Relaxed structures from a DFT study of CO adsorbed on Ir(111) precovered with 5.8 CO per nm²

They can include metastable forms and reference structures, such as a clean host or a free molecule. Learned potentials proposed many of the starting structures, and made any amorphous part.

A slab (C7Ir96O7), relaxed in rev-vdW-DF2 with the first 64 atoms held:
110
Lattice="10.9144 0 0 -5.4572 9.4522 0 0 0 27.5" pbc="T T F"
Ir 1.364 0.788 6
Ir 4.093 0.788 6
Ir 6.822 0.788 6
Ir 9.55 0.788 6
Ir 0 3.151 6
Ir 2.729 3.151 6
Ir 5.457 3.151 6
Ir 8.186 3.151 6
Ir -1.364 5.514 6
Ir 1.364 5.514 6
Ir 4.093 5.514 6
Ir 6.822 5.514 6
Ir -2.729 7.877 6
Ir 0 7.877 6
Ir 2.729 7.877 6
Ir 5.457 7.877 6
Ir 0 0 8.228
Ir 2.729 0 8.228
Ir 5.457 0 8.228
Ir 8.186 0 8.228
Ir -1.364 2.363 8.228
Ir 1.364 2.363 8.228
Ir 4.093 2.363 8.228
Ir 6.822 2.363 8.228
Ir -2.729 4.726 8.228
Ir 0 4.726 8.228
Ir 2.729 4.726 8.228
Ir 5.457 4.726 8.228
Ir -4.093 7.089 8.228
Ir -1.364 7.089 8.228
Ir 1.364 7.089 8.228
Ir 4.093 7.089 8.228
Ir 0 1.575 10.456
Ir 2.729 1.575 10.456
Ir 5.457 1.575 10.456
Ir 8.186 1.575 10.456
Ir -1.364 3.938 10.456
Ir 1.364 3.938 10.456
Ir 4.093 3.938 10.456
Ir 6.822 3.938 10.456
Ir -2.729 6.301 10.456
Ir 0 6.301 10.456
Ir 2.729 6.301 10.456
Ir 5.457 6.301 10.456
Ir -4.093 8.665 10.456
Ir -1.364 8.665 10.456
Ir 1.364 8.665 10.456
Ir 4.093 8.665 10.456
Ir 1.364 0.788 12.684
Ir 4.093 0.788 12.684
Ir 6.822 0.788 12.684
Ir 9.55 0.788 12.684
Ir 0 3.151 12.684
Ir 2.729 3.151 12.684
Ir 5.457 3.151 12.684
Ir 8.186 3.151 12.684
Ir -1.364 5.514 12.684
Ir 1.364 5.514 12.684
Ir 4.093 5.514 12.684
Ir 6.822 5.514 12.684
Ir -2.729 7.877 12.684
Ir 0 7.877 12.684
Ir 2.729 7.877 12.684
Ir 5.457 7.877 12.684
Ir 8.202 0.006 14.923
Ir 10.908 0.004 14.924
Ir 9.553 2.346 14.923
Ir 1.357 2.354 14.893
Ir 4.097 2.37 14.893
Ir 6.835 2.355 14.892
Ir -2.716 4.732 14.899
Ir -0.003 4.733 14.898
Ir 2.738 4.721 14.895
Ir 5.453 4.719 14.893
Ir -4.08 7.092 14.895
Ir 1.357 7.088 14.898
Ir 4.097 7.1 14.893
Ir -2.725 9.439 14.895
Ir 0.001 9.438 14.899
Ir -1.361 7.087 14.963
Ir 2.744 1.581 17.035
Ir 5.464 1.577 17.039
Ir 1.381 3.927 17.04
Ir 6.824 3.932 17.039
Ir 2.747 6.292 17.04
Ir 5.46 6.285 17.035
Ir -1.354 3.935 17.052
Ir -4.08 8.657 17.058
Ir 1.373 8.658 17.052
Ir 0.045 1.588 17.287
Ir 8.157 1.592 17.301
Ir 4.103 3.933 17.308
Ir -2.756 6.276 17.291
Ir 0.051 6.272 17.298
Ir 4.104 8.619 17.287
Ir -1.356 8.701 17.291
C 0.249 1.7 19.12
C 7.964 1.703 19.133
C -2.947 6.155 19.126
C 0.257 6.153 19.13
C 4.109 8.387 19.12
C -1.346 8.927 19.126
C 4.11 3.929 19.152
O 0.379 1.77 20.267
O 7.841 1.774 20.281
O 4.116 3.925 20.308
O -3.058 6.081 20.274
O 0.382 6.08 20.277
O 4.114 8.239 20.267
O -1.339 9.06 20.274

A slab (C7Ir96O7), relaxed in rev-vdW-DF2 with the first 64 atoms held:
110
Lattice="10.9144 0 0 -5.4572 9.4522 0 0 0 27.5" pbc="T T F"
Ir 1.364 0.788 6
Ir 4.093 0.788 6
Ir 6.822 0.788 6
Ir 9.55 0.788 6
Ir 0 3.151 6
Ir 2.729 3.151 6
Ir 5.457 3.151 6
Ir 8.186 3.151 6
Ir -1.364 5.514 6
Ir 1.364 5.514 6
Ir 4.093 5.514 6
Ir 6.822 5.514 6
Ir -2.729 7.877 6
Ir 0 7.877 6
Ir 2.729 7.877 6
Ir 5.457 7.877 6
Ir 0 0 8.228
Ir 2.729 0 8.228
Ir 5.457 0 8.228
Ir 8.186 0 8.228
Ir -1.364 2.363 8.228
Ir 1.364 2.363 8.228
Ir 4.093 2.363 8.228
Ir 6.822 2.363 8.228
Ir -2.729 4.726 8.228
Ir 0 4.726 8.228
Ir 2.729 4.726 8.228
Ir 5.457 4.726 8.228
Ir -4.093 7.089 8.228
Ir -1.364 7.089 8.228
Ir 1.364 7.089 8.228
Ir 4.093 7.089 8.228
Ir 0 1.575 10.456
Ir 2.729 1.575 10.456
Ir 5.457 1.575 10.456
Ir 8.186 1.575 10.456
Ir -1.364 3.938 10.456
Ir 1.364 3.938 10.456
Ir 4.093 3.938 10.456
Ir 6.822 3.938 10.456
Ir -2.729 6.301 10.456
Ir 0 6.301 10.456
Ir 2.729 6.301 10.456
Ir 5.457 6.301 10.456
Ir -4.093 8.665 10.456
Ir -1.364 8.665 10.456
Ir 1.364 8.665 10.456
Ir 4.093 8.665 10.456
Ir 1.364 0.788 12.684
Ir 4.093 0.788 12.684
Ir 6.822 0.788 12.684
Ir 9.55 0.788 12.684
Ir 0 3.151 12.684
Ir 2.729 3.151 12.684
Ir 5.457 3.151 12.684
Ir 8.186 3.151 12.684
Ir -1.364 5.514 12.684
Ir 1.364 5.514 12.684
Ir 4.093 5.514 12.684
Ir 6.822 5.514 12.684
Ir -2.729 7.877 12.684
Ir 0 7.877 12.684
Ir 2.729 7.877 12.684
Ir 5.457 7.877 12.684
Ir 5.447 0.005 14.924
Ir 8.197 0.004 14.896
Ir 4.099 2.349 14.896
Ir -1.336 2.363 14.928
Ir 1.364 2.368 14.921
Ir 6.828 2.351 14.898
Ir -2.715 4.719 14.89
Ir 0.001 4.699 14.922
Ir 2.73 4.719 14.891
Ir 5.461 4.731 14.89
Ir -1.36 7.09 14.893
Ir 1.367 7.088 14.883
Ir 4.109 7.092 14.912
Ir 6.809 7.089 14.899
Ir 5.452 9.447 14.921
Ir -2.725 9.45 14.903
Ir 4.111 3.936 17.038
Ir 6.829 3.928 17.034
Ir -2.72 6.302 17.04
Ir 0.022 6.312 17.047
Ir 2.717 6.301 17.042
Ir 2.755 1.567 17.06
Ir 8.184 1.572 17.05
Ir -4.072 8.645 17.053
Ir 1.37 8.639 17.057
Ir 0.029 1.553 17.262
Ir 5.475 1.589 17.293
Ir -1.391 3.958 17.301
Ir 1.417 3.965 17.298
Ir 5.486 6.268 17.295
Ir -1.364 8.637 17.297
Ir 4.061 8.65 17.294
C 0.213 1.446 19.1
C 5.58 1.741 19.131
C -1.588 4.07 19.133
C 1.65 4.151 19.121
C 5.61 6.089 19.13
C -1.449 8.477 19.134
C 3.781 8.584 19.119
O 0.339 1.381 20.247
O 5.654 1.838 20.28
O -1.713 4.144 20.28
O 1.805 4.284 20.259
O 5.696 5.965 20.276
O -1.502 8.371 20.283
O 3.587 8.529 20.257

A slab (C7Ir96O7), relaxed in rev-vdW-DF2 with the first 64 atoms held:
110
Lattice="10.9144 0 0 -5.4572 9.4522 0 0 0 27.5" pbc="T T F"
Ir 1.364 0.788 6
Ir 4.093 0.788 6
Ir 6.822 0.788 6
Ir 9.55 0.788 6
Ir 0 3.151 6
Ir 2.729 3.151 6
Ir 5.457 3.151 6
Ir 8.186 3.151 6
Ir -1.364 5.514 6
Ir 1.364 5.514 6
Ir 4.093 5.514 6
Ir 6.822 5.514 6
Ir -2.729 7.877 6
Ir 0 7.877 6
Ir 2.729 7.877 6
Ir 5.457 7.877 6
Ir 0 0 8.228
Ir 2.729 0 8.228
Ir 5.457 0 8.228
Ir 8.186 0 8.228
Ir -1.364 2.363 8.228
Ir 1.364 2.363 8.228
Ir 4.093 2.363 8.228
Ir 6.822 2.363 8.228
Ir -2.729 4.726 8.228
Ir 0 4.726 8.228
Ir 2.729 4.726 8.228
Ir 5.457 4.726 8.228
Ir -4.093 7.089 8.228
Ir -1.364 7.089 8.228
Ir 1.364 7.089 8.228
Ir 4.093 7.089 8.228
Ir 0 1.575 10.456
Ir 2.729 1.575 10.456
Ir 5.457 1.575 10.456
Ir 8.186 1.575 10.456
Ir -1.364 3.938 10.456
Ir 1.364 3.938 10.456
Ir 4.093 3.938 10.456
Ir 6.822 3.938 10.456
Ir -2.729 6.301 10.456
Ir 0 6.301 10.456
Ir 2.729 6.301 10.456
Ir 5.457 6.301 10.456
Ir -4.093 8.665 10.456
Ir -1.364 8.665 10.456
Ir 1.364 8.665 10.456
Ir 4.093 8.665 10.456
Ir 1.364 0.788 12.684
Ir 4.093 0.788 12.684
Ir 6.822 0.788 12.684
Ir 9.55 0.788 12.684
Ir 0 3.151 12.684
Ir 2.729 3.151 12.684
Ir 5.457 3.151 12.684
Ir 8.186 3.151 12.684
Ir -1.364 5.514 12.684
Ir 1.364 5.514 12.684
Ir 4.093 5.514 12.684
Ir 6.822 5.514 12.684
Ir -2.729 7.877 12.684
Ir 0 7.877 12.684
Ir 2.729 7.877 12.684
Ir 5.457 7.877 12.684
Ir 0.008 0.012 14.893
Ir 2.744 0.002 14.896
Ir 8.185 -0.001 14.893
Ir -1.342 2.37 14.928
Ir 1.359 2.376 14.931
Ir 4.089 2.357 14.889
Ir 6.824 2.362 14.882
Ir -2.716 4.724 14.889
Ir -0.002 4.714 14.919
Ir 2.72 4.716 14.893
Ir 5.462 4.729 14.897
Ir -1.352 7.093 14.901
Ir 1.367 7.097 14.906
Ir 4.101 7.08 14.894
Ir 6.814 7.084 14.899
Ir -0.005 9.44 14.93
Ir 6.844 3.93 17.043
Ir -2.731 6.296 17.041
Ir 2.755 6.293 17.05
Ir -4.088 8.654 17.041
Ir 4.11 8.654 17.04
Ir 2.734 1.555 17.115
Ir 5.507 1.572 17.125
Ir 8.166 1.57 17.055
Ir 4.113 3.95 17.106
Ir 0.008 6.302 17.055
Ir 0.006 1.53 17.281
Ir -1.401 3.952 17.306
Ir 1.373 3.973 17.271
Ir 5.467 6.295 17.3
Ir -1.38 8.617 17.297
Ir 1.407 8.652 17.3
C 4.143 2.347 18.499
C 0.028 1.307 19.119
C -1.625 4.066 19.137
C 1.503 4.152 19.11
C 5.47 6.291 19.148
C -1.555 8.529 19.136
C 1.581 8.659 19.14
O 4.127 2.354 19.696
O 0.042 1.166 20.265
O -1.773 4.137 20.28
O 1.579 4.273 20.256
O 5.475 6.287 20.302
O -1.67 8.468 20.283
O 1.696 8.664 20.289

A slab (C7Ir96O7), relaxed in rev-vdW-DF2 with the first 64 atoms held:
110
Lattice="10.9144 0 0 -5.4572 9.4522 0 0 0 27.5" pbc="T T F"
Ir 1.364 0.788 6
Ir 4.093 0.788 6
Ir 6.822 0.788 6
Ir 9.55 0.788 6
Ir 0 3.151 6
Ir 2.729 3.151 6
Ir 5.457 3.151 6
Ir 8.186 3.151 6
Ir -1.364 5.514 6
Ir 1.364 5.514 6
Ir 4.093 5.514 6
Ir 6.822 5.514 6
Ir -2.729 7.877 6
Ir 0 7.877 6
Ir 2.729 7.877 6
Ir 5.457 7.877 6
Ir 0 0 8.228
Ir 2.729 0 8.228
Ir 5.457 0 8.228
Ir 8.186 0 8.228
Ir -1.364 2.363 8.228
Ir 1.364 2.363 8.228
Ir 4.093 2.363 8.228
Ir 6.822 2.363 8.228
Ir -2.729 4.726 8.228
Ir 0 4.726 8.228
Ir 2.729 4.726 8.228
Ir 5.457 4.726 8.228
Ir -4.093 7.089 8.228
Ir -1.364 7.089 8.228
Ir 1.364 7.089 8.228
Ir 4.093 7.089 8.228
Ir 0 1.575 10.456
Ir 2.729 1.575 10.456
Ir 5.457 1.575 10.456
Ir 8.186 1.575 10.456
Ir -1.364 3.938 10.456
Ir 1.364 3.938 10.456
Ir 4.093 3.938 10.456
Ir 6.822 3.938 10.456
Ir -2.729 6.301 10.456
Ir 0 6.301 10.456
Ir 2.729 6.301 10.456
Ir 5.457 6.301 10.456
Ir -4.093 8.665 10.456
Ir -1.364 8.665 10.456
Ir 1.364 8.665 10.456
Ir 4.093 8.665 10.456
Ir 1.364 0.788 12.684
Ir 4.093 0.788 12.684
Ir 6.822 0.788 12.684
Ir 9.55 0.788 12.684
Ir 0 3.151 12.684
Ir 2.729 3.151 12.684
Ir 5.457 3.151 12.684
Ir 8.186 3.151 12.684
Ir -1.364 5.514 12.684
Ir 1.364 5.514 12.684
Ir 4.093 5.514 12.684
Ir 6.822 5.514 12.684
Ir -2.729 7.877 12.684
Ir 0 7.877 12.684
Ir 2.729 7.877 12.684
Ir 5.457 7.877 12.684
Ir 8.187 0.007 14.919
Ir 10.905 0.013 14.898
Ir 1.355 2.355 14.892
Ir 4.105 2.363 14.9
Ir 6.831 2.356 14.899
Ir -0.004 4.717 14.896
Ir 2.744 4.718 14.898
Ir 5.456 4.727 14.924
Ir 8.191 4.713 14.898
Ir -1.355 7.104 14.893
Ir 1.374 7.093 14.894
Ir 4.106 7.087 14.898
Ir 6.819 7.08 14.891
Ir -2.719 9.45 14.889
Ir 0.013 9.437 14.927
Ir -1.36 2.365 14.958
Ir 2.743 1.573 17.042
Ir 1.381 3.944 17.046
Ir -2.72 6.303 17.037
Ir 0.019 6.29 17.04
Ir 4.116 8.65 17.05
Ir -4.085 8.652 17.035
Ir 5.454 1.577 17.054
Ir 6.83 3.939 17.061
Ir 2.734 6.279 17.055
Ir 0.054 1.549 17.297
Ir 8.165 1.579 17.267
Ir 4.087 3.916 17.288
Ir -1.348 3.987 17.3
Ir 5.476 6.316 17.296
Ir 1.386 8.618 17.288
Ir -1.386 8.658 17.306
C 0.262 1.432 19.13
C 8.018 1.667 19.109
C 4.013 3.755 19.127
C -1.275 4.277 19.124
C 5.583 6.468 19.133
C 1.503 8.323 19.109
C -1.586 8.684 19.141
O 1.574 8.119 20.245
O 0.394 1.358 20.276
O 7.929 1.734 20.259
O 3.968 3.647 20.277
O -1.219 4.465 20.263
O 5.656 6.567 20.282
O -1.719 8.706 20.288

A slab (C6Ir96O6), relaxed in rev-vdW-DF2 with the first 64 atoms held:
108
Lattice="10.9144 0 0 -5.4572 9.4522 0 0 0 27.5" pbc="T T F"
Ir 1.364 0.788 6
Ir 4.093 0.788 6
Ir 6.822 0.788 6
Ir 9.55 0.788 6
Ir 0 3.151 6
Ir 2.729 3.151 6
Ir 5.457 3.151 6
Ir 8.186 3.151 6
Ir -1.364 5.514 6
Ir 1.364 5.514 6
Ir 4.093 5.514 6
Ir 6.822 5.514 6
Ir -2.729 7.877 6
Ir 0 7.877 6
Ir 2.729 7.877 6
Ir 5.457 7.877 6
Ir 0 0 8.228
Ir 2.729 0 8.228
Ir 5.457 0 8.228
Ir 8.186 0 8.228
Ir -1.364 2.363 8.228
Ir 1.364 2.363 8.228
Ir 4.093 2.363 8.228
Ir 6.822 2.363 8.228
Ir -2.729 4.726 8.228
Ir 0 4.726 8.228
Ir 2.729 4.726 8.228
Ir 5.457 4.726 8.228
Ir -4.093 7.089 8.228
Ir -1.364 7.089 8.228
Ir 1.364 7.089 8.228
Ir 4.093 7.089 8.228
Ir 0 1.575 10.456
Ir 2.729 1.575 10.456
Ir 5.457 1.575 10.456
Ir 8.186 1.575 10.456
Ir -1.364 3.938 10.456
Ir 1.364 3.938 10.456
Ir 4.093 3.938 10.456
Ir 6.822 3.938 10.456
Ir -2.729 6.301 10.456
Ir 0 6.301 10.456
Ir 2.729 6.301 10.456
Ir 5.457 6.301 10.456
Ir -4.093 8.665 10.456
Ir -1.364 8.665 10.456
Ir 1.364 8.665 10.456
Ir 4.093 8.665 10.456
Ir 1.364 0.788 12.684
Ir 4.093 0.788 12.684
Ir 6.822 0.788 12.684
Ir 9.55 0.788 12.684
Ir 0 3.151 12.684
Ir 2.729 3.151 12.684
Ir 5.457 3.151 12.684
Ir 8.186 3.151 12.684
Ir -1.364 5.514 12.684
Ir 1.364 5.514 12.684
Ir 4.093 5.514 12.684
Ir 6.822 5.514 12.684
Ir -2.729 7.877 12.684
Ir 0 7.877 12.684
Ir 2.729 7.877 12.684
Ir 5.457 7.877 12.684
Ir 8.195 0.001 14.924
Ir 1.362 2.359 14.892
Ir 4.104 2.37 14.897
Ir 6.83 2.355 14.897
Ir 9.538 2.355 14.902
Ir -2.717 4.737 14.898
Ir -0.001 4.742 14.901
Ir 2.742 4.726 14.897
Ir 5.454 4.719 14.897
Ir -4.077 7.085 14.896
Ir 1.359 7.088 14.903
Ir 4.094 7.096 14.898
Ir -2.716 9.436 14.898
Ir 0.002 9.439 14.905
Ir 5.448 9.436 14.904
Ir -1.359 7.087 14.965
Ir 2.713 1.583 17.046
Ir 5.469 1.578 17.049
Ir 6.827 3.931 17.042
Ir 2.75 6.297 17.047
Ir 5.46 6.286 17.04
Ir 0.03 1.58 17.058
Ir -1.34 3.917 17.054
Ir 1.371 3.902 17.055
Ir -4.089 8.679 17.06
Ir 1.377 8.66 17.06
Ir 8.187 1.595 17.302
Ir 4.099 3.928 17.311
Ir -2.756 6.277 17.29
Ir 0.054 6.269 17.297
Ir 4.121 8.639 17.299
Ir -1.358 8.706 17.286
C 8.091 1.742 19.139
C -2.95 6.153 19.125
C 0.261 6.154 19.129
C 4.205 8.472 19.136
C -1.344 8.929 19.121
C 4.113 3.933 19.156
O 8.025 1.837 20.289
O 4.125 3.935 20.311
O -3.066 6.077 20.272
O 0.389 6.084 20.276
O 4.259 8.36 20.285
O -1.332 9.063 20.269
